Relaxed structures: In0.625Ga0.375As0.6875P0.3125/InAs0.5P0.5 on InP(001)

Each layer is strained to the substrate's lattice, and an alloy is one quasirandom cell.

A superlattice of the two layers (As32Ga9In39P16), relaxed in r2SCAN:
96
Lattice="8.3226 0 0 0 8.3226 0 0 0 35.7698" pbc="T T T"
Ga 4.163 4.2 0.648
Ga 0.005 0.006 0.664
Ga 0.002 4.152 0.663
In 4.161 8.28 0.694
As 2.079 4.156 2.005
As 6.248 4.156 2.006
As 1.961 0.004 2.112
As 6.366 0.004 2.12
In 2.041 2.113 3.641
In 1.996 6.207 3.613
In 6.337 6.199 3.627
In 6.289 2.121 3.654
As 4.16 6.253 5.046
As 4.158 2.061 5.159
P 0.014 6.141 5.193
As 0.012 2.185 5.296
In 4.118 4.207 6.632
Ga 0.049 4.266 6.631
In 0.004 8.232 6.667
In 4.16 8.265 6.683
P 1.974 4.282 8.033
As 6.347 4.275 8.027
P 2.081 8.206 8.146
P 6.242 8.2 8.144
In 2.033 2.115 9.419
In 6.283 2.07 9.452
Ga 2.087 6.21 9.455
Ga 6.227 6.244 9.494
P 4.15 6.143 10.744
As 4.15 2.189 10.92
As 0.004 6.248 10.862
As 0.006 2.072 11.043
Ga 4.159 4.263 12.221
In 4.152 8.235 12.236
Ga 8.322 4.208 12.281
Ga 0.006 8.275 12.305
As 2.088 4.215 13.605
As 6.231 4.215 13.603
As 1.994 8.287 13.711
As 6.325 8.287 13.705
In 2.068 2.118 15.174
In 6.252 2.122 15.179
In 2.023 6.218 15.28
In 6.299 6.215 15.284
As 4.156 2.098 16.733
As 0.002 2.119 16.768
P 0.003 6.214 16.807
As 4.158 6.233 16.772
In 4.158 0.014 18.297
In 0.034 4.202 18.348
In 4.126 4.155 18.338
In 0 8.291 18.265
P 2.085 4.176 19.846
As 6.237 4.173 19.868
As 2.072 8.317 19.851
As 6.247 8.313 19.851
In 2.073 2.133 21.348
In 6.251 2.077 21.407
In 2.117 6.197 21.386
In 6.2 6.247 21.444
As 4.143 2.094 22.932
As 0.016 6.226 22.939
P 4.14 6.225 22.924
As 0.02 2.099 22.951
In 4.113 8.273 24.421
In 0 4.166 24.534
In 4.158 4.207 24.471
In 0.051 8.32 24.483
P 2.099 4.175 25.97
P 6.221 4.178 25.968
P 2.103 8.305 25.968
As 6.223 8.308 25.964
In 2.129 2.078 27.41
In 6.191 2.125 27.46
In 2.088 6.241 27.456
In 6.237 6.198 27.505
As 0.016 2.082 28.946
P 0.018 6.232 28.938
P 4.143 2.093 28.956
P 4.146 6.226 28.953
In 4.111 4.162 30.443
In 4.158 8.318 30.398
In 0.057 4.207 30.461
In 0.002 8.268 30.453
As 6.244 4.176 31.948
P 2.085 4.179 31.976
As 2.101 8.301 31.999
As 6.221 8.298 31.993
In 2.073 2.132 33.473
In 6.255 2.096 33.503
In 2.117 6.184 33.534
In 6.207 6.214 33.563
As 4.157 2.171 35.039
As 0.01 2.081 35.08
P 4.156 6.141 35.058
As 0.007 6.237 35.096
